Relaxed point defects in LiTeO3 (R3)

Each is one defect in a periodic cell, named by the atoms that it adds and removes. Nearby atoms may have rearranged, and its site needn't be the most stable one. Unless it was free, the lattice is the bulk crystal's, which may come from another functional.

Sb in place of one Te atom (Li16O48SbTe15, charge -1), loosely relaxed in r2SCAN+rVV10:
80
Lattice="-5.168 -8.9512 0 -10.3359 0 0 -5.168 -2.9837 -9.6699" pbc="T T T"
Sb -5.173 -2.984 -9.622
O -13.816 -8.824 -8.752
O -8.64 -8.837 -8.767
O -13.672 -6.01 -8.756
O -11.213 -4.361 -8.751
O -8.709 -3.068 -8.757
O -16.238 -10.486 -8.747
O -11.065 -10.402 -8.67
O -16.469 -7.555 -8.744
O -11.298 -7.532 -8.738
O -8.508 -6.018 -8.745
O -6.137 -4.38 -8.669
O -13.821 -3.12 -8.666
Li -18.081 -10.456 -8.166
Li -15.521 -5.97 -8.153
Li -12.914 -10.43 -8.146
Li -10.338 -5.966 -8.079
Te -10.346 -8.965 -7.138
Te -15.505 -8.947 -7.09
Te -12.934 -4.454 -7.138
Te -7.731 -4.47 -7.141
O -14.477 -10.393 -6.123
O -9.296 -10.391 -6.126
O -17.26 -9.111 -6.117
O -12.112 -9.139 -6.138
O -14.76 -7.335 -6.129
O -9.579 -7.31 -6.146
O -11.881 -5.943 -6.141
O -6.692 -5.919 -6.14
O -14.683 -4.648 -6.128
O -9.542 -4.637 -6.141
O -12.193 -2.83 -6.14
O -7.014 -2.845 -6.139
Li -5.168 -2.982 -5.251
Li -12.893 -7.456 -5.24
Li -7.769 -7.434 -5.236
Li -10.347 -3.007 -5.237
Te -18.09 -10.439 -4.866
Te -12.922 -10.443 -4.87
Te -15.504 -5.97 -4.869
Te -10.34 -5.967 -4.901
O -13.667 -9 -3.914
O -8.487 -8.996 -3.904
O -11.211 -7.342 -3.947
O -6.052 -7.341 -3.925
O -13.887 -6.061 -3.908
O -8.719 -6.041 -3.939
O -11.092 -4.532 -3.936
O -5.911 -4.522 -3.919
O -8.64 -2.856 -3.923
O -3.474 -2.86 -3.925
O -11.3 -1.575 -3.911
O -6.13 -1.579 -3.918
Li -10.342 -8.935 -3.352
Li -12.909 -4.48 -3.352
Li -7.766 -4.489 -3.352
Li -15.506 -8.952 -3.296
Te -12.934 -7.454 -2.257
Te -7.747 -7.467 -2.254
Te -10.329 -2.969 -2.252
Te -5.171 -2.979 -2.265
O -11.887 -8.907 -1.274
O -6.74 -8.855 -1.282
O -14.632 -7.637 -1.283
O -9.517 -7.649 -1.289
O -12.195 -5.822 -1.293
O -7.006 -5.834 -1.274
O -9.282 -4.423 -1.288
O -4.132 -4.415 -1.291
O -6.922 -3.155 -1.285
O -12.097 -3.146 -1.27
O -9.63 -1.404 -1.281
O -4.437 -1.368 -1.294
Li -10.335 -5.968 -0.415
Li -5.162 -5.986 -0.408
Li -7.776 -1.491 -0.412
Li -2.576 -1.471 -0.41
Te -10.342 -8.956 -0.027
Te -12.922 -4.471 -0.026
Te -7.749 -4.478 -0.023

Sb in place of one Te atom (Li16O48SbTe15, charge +1), loosely relaxed in r2SCAN+rVV10:
80
Lattice="-5.168 -8.9512 0 -10.3359 0 0 -5.168 -2.9837 -9.6699" pbc="T T T"
O -16.221 -10.523 -8.751
O -13.793 -8.788 -8.765
O -8.697 -8.801 -8.832
O -16.509 -7.552 -8.758
O -11.265 -7.555 -8.776
O -13.597 -5.974 -8.818
O -8.51 -5.985 -8.778
O -11.25 -4.377 -8.776
O -6.057 -4.357 -8.761
O -8.712 -3.141 -8.811
O -11.082 -10.489 -8.749
O -13.88 -3.069 -8.747
Li -12.953 -10.461 -8.289
Li -18.089 -10.408 -8.294
Li -15.475 -5.989 -8.303
Li -10.34 -5.97 -8.152
Te -15.503 -8.948 -7.089
Te -10.339 -8.944 -7.109
Te -12.917 -4.477 -7.111
Te -7.758 -4.478 -7.113
O -9.605 -7.323 -6.156
O -11.877 -5.913 -6.151
O -9.516 -4.651 -6.154
O -14.454 -10.372 -6.11
O -9.302 -10.394 -6.102
O -17.251 -9.147 -6.098
O -14.787 -7.327 -6.104
O -14.672 -4.641 -6.093
O -7.011 -2.852 -6.116
O -12.015 -9.157 -6.004
O -6.722 -5.826 -6.002
O -12.266 -2.917 -6.001
Li -5.17 -2.984 -5.347
Li -12.9 -7.471 -5.245
Li -7.75 -7.435 -5.248
Li -10.355 -2.993 -5.247
Te -10.337 -5.967 -4.861
Te -7.795 -10.43 -4.834
Te -15.472 -5.943 -4.836
Te -7.745 -1.535 -4.842
O -13.615 -9.042 -3.869
O -8.516 -8.971 -3.911
O -11.225 -7.337 -3.927
O -6.048 -7.273 -3.87
O -13.851 -6.053 -3.906
O -8.711 -6.052 -3.92
O -11.079 -4.519 -3.917
O -8.649 -2.897 -3.934
O -11.358 -1.602 -3.864
O -5.821 -4.411 -3.788
O -3.608 -2.836 -3.784
O -6.078 -1.704 -3.793
Li -15.504 -8.954 -3.296
Li -7.748 -4.479 -3.252
Li -10.345 -8.949 -3.249
Li -12.918 -4.474 -3.249
Sb -5.17 -2.983 -2.425
Te -7.759 -7.465 -2.271
Te -12.924 -7.447 -2.271
Te -10.328 -2.985 -2.27
O -4.128 -4.363 -1.428
O -6.881 -3.189 -1.432
O -4.491 -1.398 -1.426
O -11.897 -8.897 -1.304
O -6.708 -8.889 -1.303
O -9.518 -7.671 -1.305
O -14.676 -7.641 -1.303
O -7.013 -5.852 -1.315
O -12.21 -5.81 -1.32
O -9.27 -4.415 -1.307
O -12.084 -3.144 -1.31
O -9.612 -1.358 -1.305
Li -5.149 -5.945 -0.47
Li -7.744 -1.522 -0.471
Li -2.612 -1.485 -0.471
Li -10.335 -5.967 -0.398
Te -7.709 -4.473 -0.072
Te -2.611 -4.443 -0.071
Te -5.188 -0.04 -0.065
Te -15.504 -8.952 -0.027

Sb in place of one Te atom (Li16O48SbTe15, atomic moments summing to 0.9 μB), loosely relaxed in r2SCAN+rVV10:
80
Lattice="-5.168 -8.9512 0 -10.3359 0 0 -5.168 -2.9837 -9.6699" pbc="T T T"
Te -10.344 -3.002 -9.661
Te -7.744 -7.444 -9.647
Sb -5.176 -2.978 -9.621
O -13.806 -8.817 -8.752
O -11.291 -7.525 -8.754
O -13.668 -5.994 -8.764
O -16.227 -10.505 -8.697
O -8.648 -8.81 -8.691
O -16.464 -7.556 -8.682
O -11.238 -4.369 -8.727
O -8.688 -3.131 -8.654
O -11.051 -10.411 -8.629
O -8.471 -5.967 -8.626
O -6.177 -4.374 -8.598
O -13.833 -3.147 -8.626
Li -18.081 -10.459 -8.069
Li -12.907 -10.411 -8.05
Li -15.504 -5.984 -8.049
Li -10.37 -5.968 -7.98
Te -12.939 -4.451 -7.161
Te -7.744 -4.48 -7.191
Te -10.345 -8.967 -7.135
Te -15.51 -8.944 -7.083
O -9.292 -10.387 -6.162
O -14.797 -7.294 -6.151
O -11.801 -5.972 -6.174
O -6.733 -5.875 -6.185
O -9.47 -4.644 -6.238
O -7.07 -2.908 -6.174
O -12.194 -2.813 -6.177
O -14.496 -10.402 -6.088
O -12.134 -9.194 -6.131
O -17.259 -9.106 -6.131
O -9.53 -7.323 -6.135
O -14.714 -4.629 -6.142
Li -10.353 -3.029 -5.262
Li -5.182 -2.966 -5.265
Li -12.893 -7.454 -5.242
Li -7.745 -7.436 -5.233
Te -18.083 -10.441 -4.876
Te -10.305 -6.005 -4.908
Te -5.178 -5.937 -4.874
Te -7.787 -1.503 -4.849
O -6.077 -7.314 -3.952
O -11.037 -4.512 -4.023
O -3.466 -2.868 -3.957
O -13.655 -8.997 -3.878
O -8.491 -9.01 -3.914
O -11.194 -7.343 -3.926
O -13.893 -6.055 -3.927
O -8.695 -6.033 -3.943
O -5.913 -4.507 -3.895
O -8.673 -2.854 -3.874
O -11.3 -1.573 -3.911
O -6.14 -1.636 -3.936
Li -12.878 -4.488 -3.572
Li -10.351 -8.974 -3.441
Li -15.514 -8.929 -3.359
Li -7.77 -4.478 -3.322
Te -7.754 -7.463 -2.235
Te -12.918 -7.442 -2.221
Te -10.341 -2.972 -2.243
Te -5.159 -2.993 -2.246
O -7.004 -5.844 -1.281
O -9.277 -4.415 -1.295
O -6.913 -3.157 -1.312
O -11.886 -8.891 -1.247
O -6.745 -8.844 -1.245
O -9.474 -7.651 -1.186
O -14.606 -7.636 -1.239
O -12.19 -5.821 -1.222
O -4.148 -4.382 -1.179
O -12.098 -3.13 -1.186
O -9.658 -1.437 -1.234
O -4.439 -1.366 -1.243
Li -2.58 -1.458 -0.472
Li -10.316 -5.963 -0.389
Li -5.161 -5.974 -0.403
Li -7.775 -1.504 -0.437
Te -7.744 -4.473 -0.023
